Relaxed surfaces of Zn2GaF7 (P-1)

Miller indices refer to the conventional cell with roughly a = 9.0 Å, b = 4.8 Å, c = 5.5 Å, alpha = 90.6°, beta = 88.8°, gamma = 104.8°. A slab's termination, or an adsorbate's site, needn't be the most stable one. Unless it was free, the lattice is the bulk crystal's, which may come from another functional.

A (010) slab (84 F, 12 Ga and 24 Zn atoms), relaxed in r2SCAN:
120
Lattice="8.9848 0 0 -0.2209 10.9607 0 0 0 27.7679" pbc="T T F"
F 0.439 6.722 7.175
F 3.878 6.918 7.267
F 3.604 1.428 7.361
F 6.19 2.65 7.353
F 6.347 8.157 7.384
F 0.007 0.841 7.826
F 6.431 5.733 7.928
F 6.124 0.078 8.006
Zn 2.177 6.504 7.992
Zn 1.861 1.031 8.101
Zn 7.987 7.43 8.106
Ga 5.119 1.57 8.44
Ga 5.229 7.202 8.542
F 2.11 4.713 8.55
F 2.011 10.17 8.6
F 8.672 3.797 8.737
Zn 6.761 3.958 8.673
F 8.573 9.199 8.81
Zn 7.756 0.056 9.126
F 4.687 3.269 9.207
F 4.442 8.692 9.268
F 1.695 7.692 9.406
F 1.869 2.319 9.486
F 4.371 6.032 9.691
F 6.838 1.8 9.793
F 6.806 7.338 9.777
F 4.332 0.683 9.852
Ga 1.114 3.952 9.973
Ga 1.148 9.352 10.034
F 0.438 0.024 10.5
F 6.527 4.388 10.621
F 0.359 5.563 10.551
F 6.521 9.981 10.613
Zn 4.451 9.961 10.813
Zn 4.44 4.436 10.892
F 2.553 4.205 11.148
F 0.086 2.882 11.243
F 2.538 9.655 11.18
F 0.05 8.374 11.253
Zn 7.066 2.747 11.624
Zn 7.018 8.269 11.585
F 2.641 1.443 12.021
F 5.05 2.742 12.005
F 2.565 6.939 11.964
F 5.01 8.235 11.96
Zn 0.729 1.152 12.275
Zn 0.642 6.555 12.272
F 7.61 1.066 12.503
F 4.864 5.622 12.543
F 7.501 6.578 12.523
F 4.97 0.137 12.571
Ga 3.978 1.712 13.249
Ga 3.9 7.216 13.193
F 0.688 10.406 13.213
F 0.803 4.895 13.287
F 7.292 9.298 13.349
F 7.391 3.809 13.367
Zn 6.558 0.052 13.884
F 0.618 2.255 13.914
F 3.352 3.308 13.905
Zn 6.447 5.533 13.884
F 0.557 7.757 13.863
F 3.292 8.811 13.854
F 5.602 1.767 14.419
F 5.504 7.256 14.401
F 3.107 6.17 14.481
Ga -0.068 9.353 14.519
F 3.221 0.659 14.555
Ga 0.01 3.849 14.575
F 5.394 4.487 15.245
F 8.031 5.444 15.225
F 7.925 10.928 15.197
F 5.285 9.999 15.265
Zn 3.267 4.51 15.496
Zn 3.181 9.913 15.493
F 1.269 9.623 15.747
F 7.885 2.83 15.808
F 1.345 4.127 15.804
F 7.844 8.323 15.762
Zn 5.828 8.318 16.144
Zn 5.876 2.796 16.183
F 3.86 2.691 16.515
F 3.823 8.183 16.525
F 1.372 1.411 16.588
F 1.357 6.861 16.62
Zn 8.455 6.63 16.876
Zn 8.444 1.104 16.955
F 6.368 6.677 17.147
F 6.373 1.085 17.155
F 3.55 5.502 17.217
F 3.692 0.081 17.268
Ga 2.762 1.714 17.734
Ga 2.796 7.113 17.795
F 8.563 10.382 17.916
F 6.088 3.728 17.991
F 6.057 9.265 17.975
F 8.524 5.033 18.077
F 2.041 8.746 18.282
F 2.215 3.374 18.362
F 8.452 2.374 18.5
Zn 5.36 0.048 18.642
F 8.207 7.796 18.561
F 4.322 1.866 18.957
F 4.223 7.269 19.031
Zn 6.134 7.107 19.095
F 1.899 0.895 19.168
Ga 7.666 3.863 19.226
F 1.8 6.352 19.218
Ga 7.776 9.495 19.328
Zn 4.908 3.635 19.661
Zn 2.049 10.035 19.667
F 6.991 0.027 19.762
Zn 1.733 4.561 19.776
F 6.464 5.332 19.84
F 3.903 10.224 19.942
F 6.548 2.908 20.384
F 6.705 8.415 20.415
F 0.306 9.638 20.407
F 0.032 4.147 20.501
F 3.471 4.343 20.593

A (010) slab (42 F, 6 Ga and 12 Zn atoms), relaxed in r2SCAN with the first 23 atoms held:
60
Lattice="5.4815 0 0 0.181 8.983 0 0 0 27.6787" pbc="T T F"
F 0.052 0.378 11.49
F 1.148 6.695 11.579
Zn 1.12 4.578 11.788
F 2.674 0.196 12.086
F 1.409 2.664 12.088
Zn 2.846 7.164 12.501
F 4.102 2.68 12.914
F 2.837 5.149 12.916
Zn 4.391 0.766 13.213
F 4.544 7.632 13.422
F 5.459 4.967 13.512
Ga 3.843 4.03 14.137
F 0.599 0.912 14.169
F 1.815 7.482 14.266
F 3.22 0.69 14.808
F 2.24 3.442 14.803
Zn 5.561 6.557 14.806
F 3.827 5.633 15.345
F 4.861 3.22 15.442
Ga 1.617 0.102 15.475
F 0.182 8.148 16.099
F 1.097 5.483 16.189
Zn 1.069 3.366 16.398
F 1.095 4.234 6.674
F 1.462 7.706 6.928
F 3.18 1.228 7.288
Zn 1.318 5.854 7.304
Zn 2.902 8.481 7.937
F 4.133 3.898 8.286
F 3.085 6.374 8.282
Zn 4.375 1.982 8.579
F 4.658 8.751 8.857
F 5.586 6.127 8.96
F 0.618 2.059 9.464
Ga 3.935 5.215 9.547
F 1.891 8.68 9.688
F 3.229 1.908 10.187
F 2.287 4.669 10.167
Zn 5.618 7.745 10.221
F 4.919 4.355 10.839
F 3.899 6.785 10.779
Ga 1.633 1.315 10.852
F 1.337 1.438 16.716
F 2.684 8.037 16.811
Zn 2.852 5.871 17.064
F 2.904 3.863 17.56
F 4.415 6.605 17.906
Zn 4.37 8.514 17.972
F 0.082 3.514 18.116
F 3.803 1.387 18.249
F 1.628 5.868 18.712
Ga 3.866 3.099 19.044
F 0.339 8.426 19.422
F 4.3 4.821 19.817
Ga 1.548 7.221 19.913
F 3.077 8.083 19.87
F 2.278 3.135 20.034
Zn 0.682 4.203 20.037
F 5.022 2.544 20.403
F 1.093 6.006 21.152

A (01-1) slab (42 F, 6 Ga and 12 Zn atoms), relaxed in r2SCAN:
60
Lattice="7.2257 0 0 -1.3716 8.8795 0 0 0 25.2174" pbc="T T F"
F 1.972 3.445 6.864
F 0.849 0.979 7.56
F 6.602 3.168 7.982
Ga 1.187 2.698 8.245
F 5.138 7.16 8.193
F 5.266 0.745 8.576
Zn 4.83 2.829 8.626
F 4.156 4.642 8.566
F 3.013 1.898 8.775
Zn 5.799 8.846 8.936
Zn 3.567 0.003 9.158
F 0.504 7.918 9.238
F 2.772 6.886 9.333
F 1.478 4.146 9.428
Ga 4.576 6.102 9.622
Zn 0.965 5.96 9.699
F 6.325 5.528 9.91
F 0.572 1.662 9.963
F 5.124 2.771 10.555
F 5.056 7.813 10.609
F 3.913 0.341 11.111
F 3.91 5.41 11.199
F 2.666 2.573 11.697
F 1.129 6.41 11.669
Zn 0.794 2.065 11.983
F 0.111 3.91 12.017
Ga 4.396 2.068 12.07
F 1.296 0.016 12.171
F 6.099 1.202 12.355
Zn 1.734 8.131 12.609
Zn 5.347 8.131 12.609
F 5.967 6.181 12.863
F 3.544 7.367 13.047
Ga 0.444 5.315 13.147
F 4.729 3.473 13.2
Zn 4.046 5.318 13.234
F 3.711 0.973 13.548
F 2.174 4.811 13.521
F 0.93 1.973 14.018
F 0.927 7.043 14.107
F 5.638 8.45 14.608
F -0.284 4.612 14.662
F 5.741 1.856 15.308
F 4.268 5.721 15.254
Zn 3.875 1.423 15.519
Ga 0.264 1.281 15.596
F 3.362 3.237 15.789
F 2.068 0.497 15.885
F 2.964 8.344 15.98
Zn 1.273 7.38 16.059
Zn 4.895 7.416 16.282
F 1.827 5.486 16.442
Zn 0.01 4.554 16.591
F -0.426 6.638 16.642
F 0.684 2.741 16.651
F 6.928 0.223 17.024
Ga 3.653 4.685 16.973
F 5.463 4.215 17.236
F 3.991 6.404 17.658
F 2.868 3.938 18.354

A (100) slab (28 F, 4 Ga and 8 Zn atoms), relaxed in r2SCAN with the first 17 atoms held:
40
Lattice="4.7664 0 0 -0.0582 5.4812 0 0 0 30.2288" pbc="T T F"
F 3.306 1.625 11.958
F 4.073 4.327 12.184
F 1.605 5.11 13.349
F 0.959 2.482 13.401
Zn 2.533 1.328 13.733
Ga 0.148 4.077 13.8
F 4.112 0.202 14.547
F 3.46 3.055 14.572
F 1.792 1.348 15.727
F 0.909 4.068 15.657
Zn 0.191 0.314 16.414
Zn 2.546 3.054 16.414
F 3.3 4.76 17.102
F 4.182 2.04 17.172
F 1.037 0.425 18.282
F 1.631 3.054 18.257
Ga 0.177 2.031 19.029
F 4.06 1.241 7.032
F 3.369 3.966 6.964
Zn 2.685 0.047 7.76
Zn 0.005 2.849 7.761
F 0.946 4.529 8.308
F 1.733 1.805 8.454
F 3.393 0.248 9.645
F 3.944 2.894 9.616
Ga 2.478 1.852 10.324
Zn 0.118 4.6 10.416
F 1.668 3.449 10.721
F 1.033 0.815 10.786
Zn 2.567 4.785 19.078
F 4.124 3.622 19.435
F 3.491 0.995 19.493
F 1.005 1.793 20.649
F 1.768 4.502 20.828
F 3.994 0 22.394
F 3.561 2.887 22.379
Zn 0.344 1.65 22.504
Ga 2.455 4.384 22.518
F 1.652 0.366 23.286
F 1.26 3.227 23.326

A (131) slab (112 F, 16 Ga and 32 Zn atoms), relaxed in r2SCAN:
160
Lattice="10.4302 0 0 -3.0922 15.5227 0 0 0 26.5901" pbc="T T F"
F 7.314 14.577 6.873
F 5.062 12.984 7.037
F -1.918 11.438 7.089
Zn 6.831 12.435 7.457
F -0.321 9.31 8.047
F 1.093 4.198 8.218
F 0.054 12.681 8.324
F 0.356 1.457 8.386
F 8.516 6.222 8.384
F 5.688 6.641 8.372
F 2.295 8.157 8.405
F 6.142 10.825 8.403
Ga -0.706 11.035 8.437
Zn 3.742 13.188 8.444
F 3.603 15.084 8.448
Ga -2.786 15.173 8.543
F 3.509 11.238 8.615
Zn -0.353 5.246 8.739
Zn 3.967 7.362 8.86
F 7.674 13.352 8.957
F -1.007 15.206 9.116
Ga 7.063 6.415 9.645
Zn 0.84 8.587 9.644
Zn 1.158 2.823 9.689
F 6.993 4.551 9.718
F 4.687 8.913 9.682
F 0.843 10.621 9.746
F 6.098 15.275 9.655
F 3.028 2.149 9.751
F 9.59 3.721 9.848
F 7.454 8.21 9.789
Ga 4.904 10.729 9.792
F -1.834 10.938 9.821
F 2.137 13.21 9.829
Zn 0.37 14.102 9.79
Zn 7.309 0.672 9.903
F 5.759 1.824 9.916
F 3.237 5.913 9.857
F 0.622 6.549 9.889
F 5.038 12.691 9.955
F 1.579 4.261 11.049
F 1.188 15.489 11.025
Ga 4.296 2.004 11.077
F 8.493 6.053 11.103
F 5.831 6.476 11.058
F -0.651 8.635 11.115
Zn 7.896 9.624 11.118
F 6.177 10.539 11.121
F 0.468 1.615 11.157
F 8.233 1.904 11.238
Zn 8.189 3.989 11.198
F 2.162 8.01 11.239
F 3.456 10.679 11.157
Zn 1.75 11.73 11.154
F 4.584 3.794 11.29
Ga 2.024 6.028 11.255
F -0.085 12.805 11.253
F 3.949 14.865 11.324
F 7.593 13.086 11.351
Zn 5.805 13.851 11.405
F 3.076 1.849 12.455
Zn 5.168 5.269 12.462
F 3.339 5.969 12.544
F 0.609 6.161 12.524
Zn -1.1 7.262 12.511
F 1.213 10.382 12.542
F -1.569 10.972 12.507
F 6.345 15.321 12.541
F 5.65 1.548 12.559
Ga 9.698 1.613 12.567
F 5.004 12.582 12.64
Ga -1.52 12.925 12.597
F -1.172 14.734 12.626
Zn 2.448 15.067 12.647
F 9.645 3.53 12.678
F 6.895 4.108 12.673
F 7.571 8.345 12.702
F 4.782 8.474 12.702
Zn 3.001 9.267 12.716
F 2.372 12.991 12.662
Zn 2.335 0.727 13.874
F 0.554 1.52 13.888
F 8.196 1.649 13.888
F 8.871 5.886 13.917
F 6.122 6.464 13.912
Zn -0.204 10.45 13.943
F -0.128 12.526 13.928
F 7.671 12.935 13.95
F 1.997 4.025 14.046
F -0.313 8.446 14.031
Ga 6.068 8.381 14.023
F 6.329 10.196 14.05
F 3.416 10.782 13.964
Ga 3.765 12.591 13.993
F 1.032 15.135 14.048
Zn 6.436 2.732 14.079
F 4.728 3.832 14.066
Zn 0.168 4.725 14.128
F 2.26 8.144 14.135
F 3.813 14.545 14.083
Zn 6.87 11.666 15.186
F 5.081 12.431 15.239
Ga 3.313 3.966 15.335
F 0.752 6.2 15.3
F -1.705 10.652 15.266
F 2.33 12.711 15.337
F 3.175 1.984 15.351
Zn 7.577 6.004 15.392
F 7.533 8.09 15.352
F 4.868 8.379 15.433
Zn 0.494 13.786 15.436
F -1.212 14.837 15.433
Zn 7.871 0.37 15.472
F 5.987 1.359 15.475
F -0.495 3.518 15.532
F 7.274 3.941 15.487
F 3.758 5.733 15.541
Ga 1.041 7.99 15.513
F 6.498 14.977 15.469
F 1.056 10.028 15.565
F 7.636 12.826 16.636
F 4.715 3.444 16.702
F 2.1 4.081 16.733
F 6.177 6.273 16.742
F -0.423 8.17 16.674
Zn 8.458 9.321 16.687
F 8.313 1.784 16.801
F 2.308 7.845 16.839
Zn 1.875 11.414 16.8
F 0.107 12.306 16.761
F 4.078 14.579 16.769
Ga -2.66 14.787 16.798
F 1.401 14.895 16.844
F 0.649 1.08 16.908
Zn 4.496 1.406 16.946
Ga 8.704 3.579 16.945
F 8.773 5.443 16.872
Zn 4.178 7.171 16.902
F 6.577 10.241 16.935
F 3.251 10.31 17.474
F 5 12.165 17.633
Zn 1.369 2.632 17.73
Zn 5.689 4.748 17.851
Ga 5.03 10.344 18.047
F -1.265 14.278 17.975
F -1.359 10.432 18.142
Zn -1.498 12.329 18.147
F 3.041 1.837 18.185
F -0.352 3.353 18.218
F 7.25 3.771 18.206
F 4.98 8.537 18.204
Ga 2.95 14.481 18.154
F 6.532 14.691 18.187
F 2.19 12.835 18.266
F 4.243 5.796 18.372
F 5.657 0.684 18.543
Zn 5.843 13.082 19.133
F 4.162 14.078 19.501
F 7.612 12.533 19.553
F 5.36 10.94 19.717
